Relaxed structures: Pm-3m KZnF3(110) on P-3m1 Ba3MgNb2O9(10-12)

3 cells of KZnF3(110) on 1 of Ba3MgNb2O9(10-12), with [1-10] along [1-210]; the film is strained by +1.1% and +1.0% in the plane and −0.8% along its normal. The learned potential PET-MAD placed the film on the substrate, for up to three pairs of terminations. DFT then relaxed up to 6 Å on each side of the interface, with the rest of the substrate held and the rest of the film rigid, and the same atoms of each slab alone.

The interface (21 Ba, 63 F, 21 K, 7 Mg, 14 Nb, 63 O and 21 Zn atoms), relaxed in r2SCAN+rVV10:
210
Lattice="5.7618 0 0 0 12.2314 0 0 0 53.76" pbc="T T F"
O 1.43 2.07 7.087
O 4.348 2.088 7.083
O 4.445 10.164 7.21
Ba 0.026 0.127 8.099
Nb 2.893 2.198 8.137
O 2.773 8.171 8.243
Ba 0.01 3.931 8.331
O 2.886 4.183 8.323
O 2.873 12.175 8.42
Ba 0.065 8.261 8.458
Nb 3.094 10.21 8.477
Mg 2.879 6.175 8.662
O 1.332 10.17 9.525
O 4.339 2.12 9.845
O 1.355 6.129 9.834
O 4.418 6.193 9.813
O 1.422 2.145 9.853
O 4.197 10.107 9.944
O 0.003 0.072 11.218
Ba 2.873 0.082 11.233
Nb 5.761 6.157 11.217
Mg 0.028 10.224 11.245
Nb 0 1.975 11.28
Ba 2.879 4.02 11.271
O 5.743 4.153 11.284
O 0.029 8.103 11.29
Ba 2.862 8.189 11.314
O 1.401 2.075 12.647
O 4.36 2.075 12.647
O 1.441 6.142 12.701
O 4.321 6.142 12.701
O 1.48 10.208 12.756
O 4.282 10.208 12.756
Ba 0 0.023 14.145
Mg 2.881 2.062 14.144
Ba 0 4.101 14.143
O 2.881 4.166 14.129
Ba 0 8.177 14.144
O 2.881 8.177 14.144
Nb 2.881 10.267 14.072
Nb 2.881 6.088 14.216
O 2.881 12.189 14.159
O 1.48 6.147 15.532
O 4.282 6.147 15.532
O 1.401 2.048 15.641
O 4.36 2.048 15.641
O 1.441 10.213 15.586
O 4.321 10.213 15.586
O 0 0.017 17.029
Ba 2.881 0.017 17.029
Nb 0 2.107 16.957
O 0 4.029 17.044
Ba 2.881 4.094 17.03
Mg 0 6.133 17.029
O 0 8.238 17.014
Ba 2.881 8.172 17.028
Nb 0 10.159 17.101
O 1.401 10.218 18.417
O 4.36 10.218 18.417
O 1.441 2.053 18.471
O 4.321 2.053 18.471
O 1.48 6.119 18.526
O 4.282 6.119 18.526
Nb 2.881 6.179 19.842
Ba 0 0.012 19.913
O 2.881 0.077 19.899
Ba 0 4.089 19.914
O 2.881 4.089 19.914
O 2.881 8.1 19.929
Ba 0 8.165 19.915
Mg 2.881 10.204 19.914
Nb 2.881 1.999 19.986
O 1.48 2.058 21.302
O 4.282 2.058 21.302
O 1.441 6.124 21.356
O 4.321 6.124 21.356
O 1.401 10.191 21.411
O 4.36 10.191 21.411
Nb 5.76 10.255 22.742
Mg 0.026 2.047 22.793
Ba 2.876 4.082 22.789
O 0.006 4.155 22.784
O 5.753 8.149 22.8
Ba 2.878 8.187 22.802
O 0.001 12.175 22.821
Ba 2.875 12.219 22.8
Nb 5.759 6.079 22.862
O 4.287 2.06 24.238
O 1.393 6.131 24.192
O 4.367 6.114 24.197
O 1.429 10.18 24.235
O 4.324 10.197 24.242
O 1.455 2.043 24.358
O 2.86 0.007 25.632
Nb 2.993 2.082 25.588
Mg 2.874 6.121 25.618
O 2.854 4.008 25.699
Ba 0.034 4.071 25.679
O 2.877 8.226 25.651
Ba 5.753 8.166 25.691
Ba 0.019 12.229 25.69
Nb 2.873 10.143 25.804
O 4.297 2.012 27.043
O 1.435 10.21 27.044
O 4.299 10.212 27.049
F 1.428 2.022 27.143
F 1.4 6.12 27.067
F 4.321 6.117 27.062
Zn 5.726 10.204 28.436
Zn 5.575 2.029 28.519
F 5.736 4.111 28.485
F 5.716 8.102 28.515
F 5.755 0.017 28.594
K 2.822 4.066 28.58
Zn 5.709 6.113 28.573
K 2.84 8.162 28.617
K 2.827 12.23 28.613
F 1.296 2.087 29.939
F 1.387 6.108 29.946
F 4.243 6.091 29.945
F 4.203 2.077 29.991
F 1.351 10.15 29.956
F 4.271 10.175 29.956
Zn 2.799 10.19 31.348
F 2.774 0.003 31.361
Zn 2.756 2.042 31.365
F 2.779 4.084 31.386
K 5.669 4.06 31.383
Zn 2.798 6.112 31.379
F 2.805 8.142 31.377
K 5.682 8.187 31.368
K 5.671 12.213 31.356
F 1.345 2.037 32.775
F 4.226 2.037 32.775
F 1.345 6.114 32.775
F 4.226 6.114 32.775
F 1.345 10.191 32.775
F 4.226 10.191 32.775
Zn 5.666 2.037 34.191
K 2.785 4.076 34.191
F 5.666 4.076 34.191
Zn 5.666 6.114 34.191
K 2.785 8.153 34.191
F 5.666 8.153 34.191
Zn 5.666 10.191 34.191
K 2.785 12.23 34.191
F 5.666 12.23 34.191
F 1.345 2.037 35.606
F 4.226 2.037 35.606
F 1.345 6.114 35.606
F 4.226 6.114 35.606
F 1.345 10.191 35.606
F 4.226 10.191 35.606
Zn 2.785 2.037 37.021
F 2.785 4.076 37.021
K 5.666 4.076 37.021
Zn 2.785 6.114 37.021
F 2.785 8.153 37.021
K 5.666 8.153 37.021
Zn 2.785 10.191 37.021
F 2.785 12.23 37.021
K 5.666 12.23 37.021
F 1.345 2.037 38.436
F 4.226 2.037 38.436
F 1.345 6.114 38.436
F 4.226 6.114 38.436
F 1.345 10.191 38.436
F 4.226 10.191 38.436
Zn 5.666 2.037 39.851
K 2.785 4.076 39.851
F 5.666 4.076 39.851
Zn 5.666 6.114 39.851
K 2.785 8.153 39.851
F 5.666 8.153 39.851
Zn 5.666 10.191 39.851
K 2.785 12.23 39.851
F 5.666 12.23 39.851
F 1.345 2.037 41.267
F 4.226 2.037 41.267
F 1.345 6.114 41.267
F 4.226 6.114 41.267
F 1.345 10.191 41.267
F 4.226 10.191 41.267
F 2.81 0.001 42.687
K 5.623 0 42.664
Zn 2.78 2.038 42.688
F 2.81 4.078 42.687
K 5.623 4.077 42.664
Zn 2.78 6.116 42.688
F 2.81 8.155 42.687
K 5.623 8.154 42.664
Zn 2.78 10.193 42.688
F 1.206 2.036 43.921
F 1.206 6.113 43.921
F 1.206 10.19 43.921
F 4.074 2.037 44.277
F 4.074 6.114 44.277
F 4.074 10.192 44.277
Zn 5.682 2.039 45.446
Zn 5.682 6.116 45.446
Zn 5.682 10.193 45.446
F 5.389 0.002 45.488
F 5.389 4.079 45.488
F 5.389 8.156 45.488
K 2.58 0.001 45.59
K 2.58 4.078 45.59
K 2.58 8.155 45.59
F 1.334 2.037 46.666
F 1.334 6.114 46.666
F 1.334 10.191 46.666

The strained slab of Pm-3m KZnF3(110) alone (63 F, 21 K and 21 Zn atoms), relaxed in r2SCAN+rVV10:
105
Lattice="5.7618 0 0 0 12.2314 0 0 0 33.6" pbc="T T F"
F 1.322 2.036 7.17
F 1.322 6.114 7.17
F 1.322 10.19 7.17
K 2.579 4.075 8.206
K 2.579 8.152 8.206
K 2.579 12.229 8.206
Zn 5.673 2.036 8.39
F 5.397 4.074 8.353
Zn 5.673 6.113 8.39
F 5.396 8.152 8.354
Zn 5.673 10.191 8.39
F 5.397 12.229 8.353
F 4.048 2.036 9.527
F 4.048 6.113 9.528
F 4.048 10.19 9.527
F 1.192 2.035 9.914
F 1.193 6.113 9.915
F 1.192 10.19 9.914
Zn 2.778 2.036 11.13
F 2.814 4.075 11.136
Zn 2.778 6.113 11.13
F 2.814 8.151 11.136
Zn 2.778 10.19 11.13
F 2.814 12.229 11.136
K 5.626 4.074 11.171
K 5.626 8.151 11.171
K 5.626 12.228 11.171
F 1.341 2.035 12.555
F 4.222 2.035 12.555
F 1.341 6.113 12.555
F 4.222 6.113 12.555
F 1.341 10.19 12.555
F 4.222 10.19 12.555
Zn 5.662 2.035 13.97
K 2.781 4.074 13.97
F 5.662 4.074 13.97
Zn 5.662 6.113 13.97
K 2.781 8.151 13.97
F 5.662 8.151 13.97
Zn 5.662 10.19 13.97
K 2.781 12.228 13.97
F 5.662 12.228 13.97
F 1.341 2.035 15.386
F 4.222 2.035 15.386
F 1.341 6.113 15.386
F 4.222 6.113 15.386
F 1.341 10.19 15.386
F 4.222 10.19 15.386
Zn 2.781 2.035 16.801
F 2.781 4.074 16.801
K 5.662 4.074 16.801
Zn 2.781 6.113 16.801
F 2.781 8.151 16.801
K 5.662 8.151 16.801
Zn 2.781 10.19 16.801
F 2.781 12.228 16.801
K 5.662 12.228 16.801
F 1.341 2.035 18.216
F 4.222 2.035 18.216
F 1.341 6.113 18.216
F 4.222 6.113 18.216
F 1.341 10.19 18.216
F 4.222 10.19 18.216
Zn 5.662 2.035 19.631
K 2.781 4.074 19.631
F 5.662 4.074 19.631
Zn 5.662 6.113 19.631
K 2.781 8.151 19.631
F 5.662 8.151 19.631
Zn 5.662 10.19 19.631
K 2.781 12.228 19.631
F 5.662 12.228 19.631
F 1.341 2.035 21.046
F 4.222 2.035 21.046
F 1.341 6.113 21.046
F 4.222 6.113 21.046
F 1.341 10.19 21.046
F 4.222 10.19 21.046
K 5.62 4.075 22.444
K 5.62 8.152 22.444
K 5.62 12.229 22.444
F 2.806 -0.001 22.466
Zn 2.777 2.037 22.468
F 2.806 4.076 22.466
Zn 2.777 6.114 22.468
F 2.806 8.153 22.466
Zn 2.777 10.191 22.468
F 1.203 2.034 23.701
F 1.203 6.112 23.701
F 1.203 10.189 23.701
F 4.07 2.036 24.056
F 4.07 6.113 24.056
F 4.07 10.19 24.056
Zn 5.679 2.037 25.225
Zn 5.679 6.114 25.225
Zn 5.679 10.191 25.225
F 5.385 0 25.268
F 5.385 4.077 25.268
F 5.385 8.155 25.268
K 2.577 0 25.37
K 2.577 4.077 25.37
K 2.577 8.154 25.37
F 1.33 2.035 26.446
F 1.33 6.112 26.446
F 1.33 10.19 26.446
